Relaxed structures: Ag2SiAs2

Films of Ag2SiAs2 with (110) faces were cut to different thicknesses. Each has the bulk's composition, and bare surfaces. Indices refer to the conventional cell of the ordered crystal (I-42d). The in-plane lattice was held at the bulk's, and all atoms relaxed.

Ag2SiAs2 (I-42d), relaxed in PBEsol:
{"group": "I-42d", "cell": {"a": 6.77, "c": 8.741}, "sites": [["Ag", "8d", 0.0571, 0.25, 0.625], ["As", "8d", 0.1787, 0.75, 0.125], ["Si", "4a", 0, 0, 0]]}

Ag2SiAs2 (I-42d), relaxed in r2SCAN:
{"group": "I-42d", "cell": {"a": 6.812, "c": 8.877}, "sites": [["Ag", "8d", 0.0565, 0.25, 0.625], ["As", "8d", 0.1745, 0.75, 0.125], ["Si", "4a", 0, 0, 0]]}

The (110) surface of Ag2SiAs2 (I-42d), 7.2 Å film, relaxed in HSE06:
15
Lattice="6.563 0.0399 0 -0.5568 6.5395 0 0 0 19.6349" pbc="T T F"
As 0.988 0.425 6.583
Ag 1.981 2.735 6.949
As 3.579 4.535 7.767
Si 2.149 6.406 7.974
Ag 6.072 5.303 8.324
Ag 6.356 1.786 8.67
As 3.806 1.163 9.541
Si 3.125 3.423 9.817
As 0.812 3.896 10.094
Ag 1.201 6.492 10.965
Ag 4.729 6.529 11.311
Si 6.184 2.723 11.661
As 4.191 3.976 11.868
Ag 2.543 2.221 12.686
As 0.333 1.023 13.052

The (110) surface of Ag2SiAs2 (I-42d), 7.2 Å film, relaxed in PBEsol:
15
Lattice="6.4822 0.0001 0 -0.5891 6.4554 0 0 0 19.6349" pbc="T T F"
As 0.823 0.463 6.633
Ag 1.934 2.638 7.207
As 3.547 4.501 7.738
Si 1.994 6.286 7.999
Ag 5.985 5.255 8.443
Ag 6.29 1.703 8.849
As 3.762 1.145 9.516
Si 3.123 3.421 9.817
As 0.798 3.85 10.119
Ag 1.124 6.419 10.786
Ag 4.689 6.437 11.192
Si 6.079 2.557 11.636
As 4.16 3.942 11.897
Ag 2.452 2.166 12.428
As 0.386 0.862 13.002

The (110) surface of Ag2SiAs2 (I-42d), 7.2 Å film, relaxed in r2SCAN:
15
Lattice="6.5503 0.0308 0 -0.5647 6.526 0 0 0 19.6349" pbc="T T F"
As 0.953 0.441 6.577
Ag 1.891 2.751 7.064
As 3.585 4.532 7.756
Si 2.115 6.379 7.96
Ag -0.452 5.301 8.379
Ag 6.328 1.752 8.724
As 3.781 1.157 9.525
Si 3.132 3.431 9.817
As 0.808 3.871 10.11
Ag 1.17 6.461 10.911
Ag 5.321 0.032 11.256
Si 6.16 2.686 11.675
As 4.187 3.982 11.879
Ag 2.568 2.133 12.571
As 0.353 0.989 13.058

The (110) surface of Ag2SiAs2 (I-42d), 9.6 Å film, relaxed in HSE06:
20
Lattice="6.563 0.0399 0 -0.5568 6.5395 0 0 0 22.0286" pbc="T T F"
As 1.05 0.415 6.536
Ag 2.027 2.737 6.884
As 3.541 4.532 7.832
Si 2.157 6.434 8.015
Ag 6.006 5.357 8.284
Ag 6.355 1.815 8.511
As 3.882 1.227 9.53
Si 2.983 3.411 9.846
As 0.649 3.811 10.065
Ag 1.105 6.428 10.503
Ag 4.386 6.448 11.526
As 3.93 3.831 11.964
Si 6.264 3.431 12.182
As 0.6 1.207 12.499
Ag 3.073 1.795 13.518
Ag 2.724 5.337 13.745
Si 5.439 6.454 14.014
As 0.259 4.512 14.197
Ag 5.308 2.757 15.145
As 4.331 0.435 15.493

The (110) surface of Ag2SiAs2 (I-42d), 9.6 Å film, relaxed in PBEsol:
20
Lattice="6.4822 0.0001 0 -0.5891 6.4554 0 0 0 22.0286" pbc="T T F"
As 0.942 0.42 6.53
Ag 2.046 2.603 7.092
As 3.521 4.49 7.805
Si 2.027 6.32 8.038
Ag 5.941 5.286 8.349
Ag 6.265 1.723 8.56
As 3.864 1.19 9.546
Si 2.936 3.376 9.818
As 0.589 3.737 10.052
Ag 1.04 6.36 10.482
Ag 4.281 6.36 11.547
As 3.83 3.737 11.977
Si -0.305 3.376 12.211
As 0.623 1.19 12.482
Ag 3.024 1.723 13.468
Ag 2.7 5.286 13.679
Si 5.268 6.32 13.99
As 0.28 4.489 14.223
Ag 5.287 2.603 14.937
As 4.183 0.42 15.498

The (110) surface of Ag2SiAs2 (I-42d), 9.6 Å film, relaxed in r2SCAN:
20
Lattice="6.5503 0.0308 0 -0.5647 6.526 0 0 0 22.0286" pbc="T T F"
As 1.046 0.416 6.525
Ag 1.978 2.736 6.96
As 3.548 4.524 7.819
Si 2.138 6.408 8.023
Ag 6.018 5.352 8.299
Ag 6.344 1.776 8.529
As 3.892 1.216 9.534
Si 2.984 3.402 9.834
As 0.638 3.787 10.064
Ag 1.059 6.431 10.457
Ag 4.334 6.446 11.571
As 3.913 3.802 11.965
Si -0.291 3.386 12.194
As 0.617 1.201 12.494
Ag 3.069 1.76 13.5
Ag 2.743 5.337 13.73
Si 5.413 6.424 14.006
As 0.273 4.508 14.21
Ag 5.253 2.751 15.068
As 4.321 0.432 15.504

The (110) surface of Ag2SiAs2 (I-42d), 12.0 Å film, relaxed in HSE06:
25
Lattice="6.563 0.0399 0 -0.5568 6.5395 0 0 0 24.4223" pbc="T T F"
As 1.041 0.386 6.554
Ag 2.046 2.712 6.887
As 3.565 4.518 7.825
Si 2.18 6.422 7.995
Ag 6.048 5.339 8.36
Ag 6.405 1.802 8.538
As 3.924 1.23 9.478
Si 3.025 3.403 9.85
As 0.694 3.769 10.123
Ag 1.305 6.355 10.591
Ag 4.371 6.39 11.437
As 3.997 3.859 11.946
Si 6.282 3.307 12.211
As 0.477 1.041 12.477
Ag 2.963 1.644 12.986
Ag 2.651 5.127 13.832
As 0.131 4.283 14.299
Si 0.111 0.032 14.573
As 4.428 0.77 14.944
Ag 4.772 3.293 15.884
Ag 1.764 3.218 16.062
Si 2.638 6.005 16.428
As 1.172 0.671 16.598
Ag 5.518 5.574 17.535
As 3.293 4.361 17.869

The (110) surface of Ag2SiAs2 (I-42d), 12.0 Å film, relaxed in PBEsol:
25
Lattice="6.4822 0.0001 0 -0.5891 6.4554 0 0 0 24.4223" pbc="T T F"
As 0.97 0.389 6.555
Ag 2.129 2.57 7.096
As 3.577 4.472 7.851
Si 2.086 6.315 8.032
Ag -0.477 5.307 8.458
Ag -0.141 1.739 8.553
As 3.945 1.206 9.498
Si 2.99 3.371 9.879
As 0.636 3.694 10.11
Ag 1.309 6.265 10.576
Ag 4.125 6.209 11.482
As 3.858 3.705 12.047
Si 6.169 3.208 12.211
As 0.393 0.951 12.375
Ag 2.862 1.445 12.94
Ag 2.584 5.101 13.846
As 0.085 4.196 14.313
Si 0.139 0.057 14.544
As 4.378 0.811 14.924
Ag 4.692 3.245 15.87
Ag 1.793 3.235 15.965
Si 2.564 5.879 16.391
As 1.181 0.741 16.571
Ag 5.313 5.581 17.327
As 3.245 4.229 17.868

The (110) surface of Ag2SiAs2 (I-42d), 12.0 Å film, relaxed in r2SCAN:
25
Lattice="6.5503 0.0308 0 -0.5647 6.526 0 0 0 24.4223" pbc="T T F"
As 1.038 0.395 6.541
Ag 2.024 2.714 6.961
As 3.578 4.519 7.833
Si 2.164 6.408 8.001
Ag 6.066 5.369 8.401
Ag -0.15 1.758 8.535
As 3.944 1.238 9.468
Si 3.02 3.402 9.858
As 0.672 3.748 10.121
Ag 1.301 6.356 10.55
Ag 4.254 6.342 11.453
As 3.954 3.807 11.985
Si 6.253 3.278 12.211
As 0.439 1.005 12.437
Ag 2.936 1.535 12.969
Ag 2.654 5.121 13.873
As 0.114 4.258 14.301
Si 0.121 0.038 14.564
As 4.432 0.793 14.955
Ag 4.757 3.289 15.887
Ag 1.803 3.251 16.022
Si 2.627 5.985 16.422
As 1.183 0.696 16.59
Ag 5.511 5.541 17.461
As 3.291 4.348 17.881

The (110) surface of Ag2SiAs2 (I-42d), 14.4 Å film, relaxed in HSE06:
30
Lattice="6.563 0.0399 0 -0.5568 6.5395 0 0 0 26.816" pbc="T T F"
As 1.012 0.391 6.551
Ag 2.016 2.718 6.88
As 3.547 4.529 7.793
Si 2.153 6.424 7.988
Ag 6.035 5.337 8.359
Ag 6.379 1.803 8.543
As 3.892 1.231 9.472
Si 3.014 3.408 9.812
As 0.689 3.772 10.118
Ag 1.274 6.365 10.627
Ag 4.36 6.461 11.452
As 4.022 3.914 11.879
Si -0.277 3.293 12.218
As 0.468 1.072 12.537
Ag 2.903 1.876 13.099
Ag 2.625 5.146 13.717
As 0.19 4.342 14.279
Si 0.002 0.024 14.598
As 4.3 0.644 14.937
Ag 4.638 3.191 15.364
Ag 1.553 3.096 16.189
As 0.968 0.503 16.698
Si 3.292 0.138 17.004
As 3.613 4.5 17.344
Ag 6.101 5.073 18.273
Ag 6.314 2.067 18.457
Si 2.431 3.155 18.828
As 3.825 1.259 19.023
Ag 1.738 5.988 19.936
As 0.733 3.661 20.265

The (110) surface of Ag2SiAs2 (I-42d), 14.4 Å film, relaxed in PBEsol:
30
Lattice="6.4822 0.0001 0 -0.5891 6.4554 0 0 0 26.816" pbc="T T F"
As 0.945 0.404 6.574
Ag 2.09 2.592 7.111
As 3.565 4.497 7.817
Si 2.062 6.324 8.046
Ag -0.476 5.295 8.462
Ag 6.317 1.735 8.587
As 3.913 1.215 9.514
Si 2.98 3.38 9.829
As 0.639 3.696 10.128
Ag 1.274 6.271 10.622
Ag 4.035 6.379 11.606
As 3.926 3.835 11.94
Si -0.283 3.243 12.256
As 0.405 0.984 12.449
Ag 2.789 1.793 13.065
Ag 2.494 5.021 13.751
As 0.11 4.212 14.367
Si 0.012 0.016 14.56
As 4.221 0.607 14.876
Ag 4.33 3.151 15.21
Ag 1.568 3.043 16.194
As 0.933 0.468 16.688
Si 3.275 0.153 16.987
As 3.618 4.443 17.302
Ag 6.023 4.963 18.229
Ag -0.181 2.068 18.354
Si 2.356 3.096 18.77
As 3.859 1.269 18.999
Ag 1.795 5.819 19.705
As 0.65 3.631 20.242

The (110) surface of Ag2SiAs2 (I-42d), 14.4 Å film, relaxed in r2SCAN:
30
Lattice="6.5503 0.0308 0 -0.5647 6.526 0 0 0 26.816" pbc="T T F"
As 1.016 0.399 6.545
Ag 1.995 2.722 6.961
As 3.57 4.532 7.797
Si 2.144 6.407 8
Ag 6.069 5.359 8.402
Ag 6.384 1.782 8.552
As 3.919 1.239 9.466
Si 3.02 3.406 9.813
As 0.682 3.745 10.125
Ag 1.276 6.358 10.588
Ag 4.204 6.452 11.515
As 4.008 3.889 11.896
Si -0.272 3.27 12.233
As 0.444 1.029 12.501
Ag 2.876 1.834 13.079
Ag 2.594 5.097 13.737
As 0.162 4.292 14.315
Si 0.01 0.007 14.583
As 4.29 0.626 14.92
Ag 4.486 3.189 15.301
Ag 1.558 3.095 16.228
As 0.964 0.482 16.691
Si 3.302 0.143 17.003
As 3.637 4.502 17.35
Ag 6.101 5.045 18.264
Ag 6.352 2.096 18.414
Si 2.426 3.144 18.816
As 3.852 1.269 19.019
Ag 1.713 5.985 19.855
As 0.734 3.662 20.271
